Relaxed structures: P-3m1 Li2CeP2(0001) on F-43m GaAs(111)A

4 cells of Li2CeP2(0001) on 4 of GaAs(111)A, with [2-1-10] along [10-1]; the film is strained by −3.5% and −3.5% in the plane and +2.2% along its normal. The learned potential PET-MAD placed the film on the substrate, for up to three pairs of terminations. DFT then relaxed up to 6 Å on each side of the interface, with the rest of the substrate held and the rest of the film rigid, and the same atoms of each slab alone.

The interface (28 As, 16 Ce, 28 Ga, 32 Li and 32 P atoms), relaxed in r2SCAN+rVV10:
136
Lattice="7.9899 0 0 3.9949 6.9194 0 0 0 61.44" pbc="T T F"
Ga 7.988 0.003 6.566
As 3.997 2.302 7.431
As 5.909 5.815 7.845
As 7.989 2.205 7.856
As 10.079 5.814 7.851
Ga 3.997 0.145 8.513
Ga 2.13 3.381 8.508
Ga 5.86 3.387 8.512
Ga 4.004 6.919 9.074
As 5.996 3.461 11.041
As 9.984 3.462 11.038
As 7.991 6.913 11.04
As 3.994 6.918 11.376
Ga 1.998 1.153 11.929
Ga 5.992 1.153 11.929
Ga 3.995 4.613 11.929
Ga 7.99 4.613 11.929
As 1.998 1.153 14.376
As 5.992 1.153 14.376
As 3.995 4.613 14.376
As 7.99 4.613 14.376
Ga 3.995 2.307 15.191
Ga 7.99 2.307 15.191
Ga 5.992 5.766 15.191
Ga 9.987 5.766 15.191
As 3.995 2.307 17.638
As 7.99 2.307 17.638
As 5.992 5.766 17.638
As 9.987 5.766 17.638
Ga 0 0 18.453
Ga 3.995 0 18.453
Ga 1.998 3.46 18.453
Ga 5.992 3.46 18.453
As 0 0 20.9
As 3.995 0 20.9
As 1.998 3.46 20.9
As 5.992 3.46 20.9
Ga 1.998 1.153 21.715
Ga 5.992 1.153 21.715
Ga 3.995 4.613 21.715
Ga 7.99 4.613 21.715
As 1.985 1.144 24.155
As 6.009 1.151 24.154
As 4.004 4.625 24.154
As 8.006 4.62 24.176
Ga 3.995 2.304 24.902
Ga 7.992 2.315 25.009
Ga 6.003 5.76 25.01
Ga 10.002 5.772 25.017
As 3.984 2.296 27.356
As 7.984 2.096 27.455
As 5.81 5.86 27.456
As 10.228 5.901 27.464
Ga 6.065 3.497 27.995
Ga 9.898 3.525 27.98
Ga 8.005 6.802 27.98
Li 1.753 1.006 29.367
Li 6.241 1.008 29.387
Li 3.999 4.889 29.388
Li 7.991 4.607 29.623
P 4.001 0 30.507
P 2.006 3.455 30.507
P 5.991 3.452 30.506
P 4.001 6.916 30.798
Ce 3.997 2.3 32.145
Ce 7.995 2.306 32.225
Ce 6.001 5.76 32.225
Ce 9.988 5.759 32.225
P 2.019 1.158 33.798
P 5.976 1.159 33.797
P 3.999 4.585 33.797
P 7.992 4.606 33.833
Li 2.002 3.454 34.8
Li 5.997 3.454 34.8
Li 3.999 6.913 34.8
Li 7.994 6.913 34.8
Li 2.002 1.147 36.401
Li 5.997 1.147 36.401
Li 3.999 4.607 36.401
Li 7.994 4.607 36.401
P 2.001 3.454 37.39
P 5.996 3.454 37.39
P 3.999 6.914 37.39
P 7.994 6.914 37.39
Ce 3.998 2.301 38.988
Ce 7.993 2.301 38.988
Ce 5.996 5.76 38.988
Ce 9.991 5.76 38.988
P 2.001 1.147 40.585
P 5.996 1.147 40.585
P 3.999 4.607 40.585
P 7.994 4.607 40.585
Li 2.002 3.454 41.574
Li 5.997 3.454 41.574
Li 3.999 6.913 41.574
Li 7.994 6.913 41.574
Li 2.002 1.147 43.175
Li 5.997 1.147 43.175
Li 3.999 4.607 43.175
Li 7.994 4.607 43.175
P 2.001 3.454 44.165
P 5.996 3.454 44.165
P 3.999 6.914 44.165
P 7.994 6.914 44.165
Ce 3.998 2.301 45.762
Ce 7.993 2.301 45.762
Ce 5.996 5.76 45.762
Ce 9.991 5.76 45.762
P 2.001 1.147 47.36
P 5.996 1.147 47.36
P 3.999 4.607 47.36
P 7.994 4.607 47.36
Li 2.002 3.454 48.348
Li 5.997 3.454 48.348
Li 3.999 6.913 48.348
Li 7.994 6.913 48.348
Li 2.002 1.147 49.949
Li 5.997 1.147 49.949
Li 3.999 4.607 49.949
Li 7.994 4.607 49.949
P 2.004 3.455 50.901
P 5.999 3.455 50.901
P 4.001 6.915 50.901
P 7.996 6.915 50.901
Ce 4.003 2.304 52.486
Ce 7.998 2.304 52.486
Ce 6 5.764 52.486
Ce 9.995 5.764 52.486
P 2.006 1.152 54.096
P 6.001 1.152 54.096
P 4.004 4.612 54.096
P 7.998 4.612 54.096
Li 0.009 0 54.99
Li 4.004 0 54.99
Li 2.007 3.46 54.99
Li 6.002 3.46 54.99

The strained slab of P-3m1 Li2CeP2(0001) alone (16 Ce, 32 Li and 32 P atoms), relaxed in r2SCAN+rVV10:
80
Lattice="7.9899 0 0 3.9949 6.9194 0 0 0 38.4" pbc="T T F"
Li 1.994 1.138 6.536
Li 5.989 1.138 6.536
Li 3.992 4.598 6.536
Li 7.987 4.598 6.536
P 1.995 3.445 7.48
P 5.99 3.445 7.48
P 3.992 6.905 7.48
P 7.987 6.905 7.48
Ce 3.992 2.292 9.097
Ce 7.987 2.292 9.097
Ce 5.99 5.751 9.097
Ce 9.984 5.751 9.097
P 1.995 1.138 10.704
P 5.989 1.138 10.704
P 3.992 4.598 10.704
P 7.987 4.598 10.704
Li 1.996 3.445 11.691
Li 5.991 3.445 11.691
Li 3.993 6.905 11.691
Li 7.988 6.905 11.691
Li 1.996 1.139 13.292
Li 5.991 1.139 13.292
Li 3.993 4.599 13.292
Li 7.988 4.599 13.292
P 1.996 3.446 14.282
P 5.991 3.446 14.282
P 3.993 6.905 14.282
P 7.988 6.905 14.282
Ce 3.993 2.292 15.88
Ce 7.988 2.292 15.88
Ce 5.99 5.752 15.88
Ce 9.985 5.752 15.88
P 1.995 1.138 17.477
P 5.99 1.138 17.477
P 3.993 4.598 17.477
P 7.988 4.598 17.477
Li 1.996 3.445 18.465
Li 5.991 3.445 18.465
Li 3.993 6.905 18.465
Li 7.988 6.905 18.465
Li 1.996 1.139 20.066
Li 5.991 1.139 20.066
Li 3.993 4.599 20.066
Li 7.988 4.599 20.066
P 1.996 3.446 21.056
P 5.991 3.446 21.056
P 3.993 6.905 21.056
P 7.988 6.905 21.056
Ce 3.993 2.292 22.654
Ce 7.988 2.292 22.654
Ce 5.99 5.752 22.654
Ce 9.985 5.752 22.654
P 1.995 1.138 24.251
P 5.99 1.138 24.251
P 3.993 4.598 24.251
P 7.988 4.598 24.251
Li 1.996 3.445 25.24
Li 5.991 3.445 25.24
Li 3.993 6.905 25.24
Li 7.988 6.905 25.24
Li 1.996 1.139 26.84
Li 5.991 1.139 26.84
Li 3.993 4.599 26.84
Li 7.988 4.599 26.84
P 1.998 3.447 27.792
P 5.993 3.447 27.792
P 3.995 6.906 27.792
P 7.99 6.906 27.792
Ce 3.997 2.295 29.378
Ce 7.992 2.295 29.378
Ce 5.994 5.755 29.378
Ce 9.989 5.755 29.378
P 2 1.143 30.987
P 5.995 1.143 30.987
P 3.998 4.603 30.987
P 7.993 4.603 30.987
Li 2.001 3.451 31.882
Li 5.996 3.451 31.882
Li 3.999 6.911 31.882
Li 7.993 6.911 31.882

The interface (28 As, 16 Ce, 28 Ga, 32 Li and 32 P atoms), relaxed in r2SCAN+rVV10:
136
Lattice="7.9899 0 0 3.9949 6.9194 0 0 0 61.44" pbc="T T F"
As 4.051 2.331 6.814
As 7.944 2.33 6.816
As 5.997 5.704 6.811
Ga 0.418 0.232 7.912
Ga 3.59 0.231 7.909
Ga 2.004 2.982 7.909
Ga 5.997 3.459 7.891
As 5.994 3.458 10.344
As 9.989 3.481 10.319
As 8.008 6.909 10.322
As 11.969 6.908 10.322
Ga 1.998 1.155 11.146
Ga 5.993 1.17 11.143
Ga 4.011 4.605 11.143
Ga 7.975 4.605 11.143
As 1.998 1.153 13.6
As 5.992 1.153 13.6
As 3.995 4.613 13.6
As 7.99 4.613 13.6
Ga 3.995 2.307 14.416
Ga 7.99 2.307 14.416
Ga 5.992 5.766 14.416
Ga 9.987 5.766 14.416
As 3.995 2.307 16.862
As 7.99 2.307 16.862
As 5.992 5.766 16.862
As 9.987 5.766 16.862
Ga 0 0 17.678
Ga 3.995 0 17.678
Ga 1.998 3.46 17.678
Ga 5.992 3.46 17.678
As 0 0 20.124
As 3.995 0 20.124
As 1.998 3.46 20.124
As 5.992 3.46 20.124
Ga 1.998 1.153 20.939
Ga 5.992 1.153 20.939
Ga 3.995 4.613 20.939
Ga 7.99 4.613 20.939
As 1.998 1.153 23.386
As 5.992 1.153 23.386
As 3.995 4.613 23.386
As 7.99 4.613 23.386
Ga 4.002 2.31 24.185
Ga 8 2.317 24.211
Ga 6.008 5.769 24.212
Ga 9.963 5.752 24.159
As 9.876 5.699 26.579
As 8.082 2.316 26.682
As 4.127 2.38 26.661
As 6.048 5.838 26.684
Ga 11.874 6.854 27.328
Ga 4.064 0.151 27.637
Ga 2.166 3.44 27.637
Ga 6.118 3.529 27.592
Li 8.345 4.815 28.943
Li 8.153 2.14 29.366
Li 4.202 2.423 29.39
Li 5.93 5.985 29.365
As 11.004 6.353 29.557
P 4.048 0.101 30.046
P 2.116 3.452 30.046
P 6.261 3.612 29.984
P 0.572 0.326 30.809
Ce 6.276 1.288 31.906
Ce 4.257 4.784 31.905
Ce 8.254 4.761 31.966
Ce 2.437 1.403 32.1
P 10.271 5.926 33.513
P 4.391 2.53 33.617
P 8.283 2.497 33.558
P 6.308 5.917 33.558
Li 0.326 0.183 34.545
Li 4.321 0.183 34.545
Li 2.323 3.643 34.545
Li 6.318 3.643 34.545
Li 4.321 2.489 36.146
Li 8.316 2.489 36.146
Li 6.318 5.949 36.146
Li 10.313 5.949 36.146
P 0.326 0.182 37.135
P 4.321 0.182 37.135
P 2.323 3.642 37.135
P 6.318 3.642 37.135
Ce 2.323 1.336 38.733
Ce 6.318 1.336 38.733
Ce 4.32 4.796 38.733
Ce 8.315 4.796 38.733
P 4.32 2.49 40.33
P 8.315 2.49 40.33
P 6.318 5.949 40.33
P 10.313 5.949 40.33
Li 0.326 0.183 41.319
Li 4.321 0.183 41.319
Li 2.323 3.643 41.319
Li 6.318 3.643 41.319
Li 4.321 2.489 42.92
Li 8.316 2.489 42.92
Li 6.318 5.949 42.92
Li 10.313 5.949 42.92
P 0.326 0.182 43.909
P 4.321 0.182 43.909
P 2.323 3.642 43.909
P 6.318 3.642 43.909
Ce 2.323 1.336 45.507
Ce 6.318 1.336 45.507
Ce 4.32 4.796 45.507
Ce 8.315 4.796 45.507
P 4.32 2.49 47.104
P 8.315 2.49 47.104
P 6.318 5.949 47.104
P 10.313 5.949 47.104
Li 0.326 0.183 48.093
Li 4.321 0.183 48.093
Li 2.323 3.643 48.093
Li 6.318 3.643 48.093
Li 4.321 2.489 49.694
Li 8.316 2.489 49.694
Li 6.318 5.949 49.694
Li 10.313 5.949 49.694
P 0.328 0.181 50.645
P 4.323 0.181 50.645
P 2.325 3.641 50.645
P 6.32 3.641 50.645
Ce 2.327 1.333 52.231
Ce 6.322 1.333 52.231
Ce 4.324 4.792 52.231
Ce 8.319 4.792 52.231
P 4.325 2.485 53.841
P 8.32 2.485 53.841
P 6.323 5.945 53.841
P 10.318 5.945 53.841
Li 0.331 0.177 54.735
Li 4.326 0.177 54.735
Li 2.329 3.637 54.735
Li 6.324 3.637 54.735
